Relaxed structures from a DFT study of gaseous SO2Cl; name: chlorodioxosulfur

They can include metastable forms and fragments. An ion may have rearranged or come apart. Learned potentials proposed many of the starting structures.

The neutral form of SO2Cl (1 Cl, 2 O and 1 S atoms, doublet), relaxed in ωB97X-D3(BJ):
4
pbc="F F F"
S -0.196 0.052 -0.343
O 0.765 -0.799 -0.982
O 0.006 1.465 -0.206
Cl -0.575 -0.718 1.532

The cation of SO2Cl (1 Cl, 2 O and 1 S atoms, charge +1, singlet), relaxed in ωB97X-D3(BJ):
4
pbc="F F F"
S 0.086 0.085 -0.138
O 0.905 -0.744 -0.911
O -0.19 1.452 -0.244
Cl -0.801 -0.793 1.294

The anion of SO2Cl (1 Cl, 2 O and 1 S atoms, charge -1, singlet), relaxed in ωB97X-D3(BJ):
4
pbc="F F F"
S 0.127 0.26 -0.516
O -0.655 1.328 0.081
O -0.66 -0.852 -1.018
Cl 1.188 -0.736 1.453
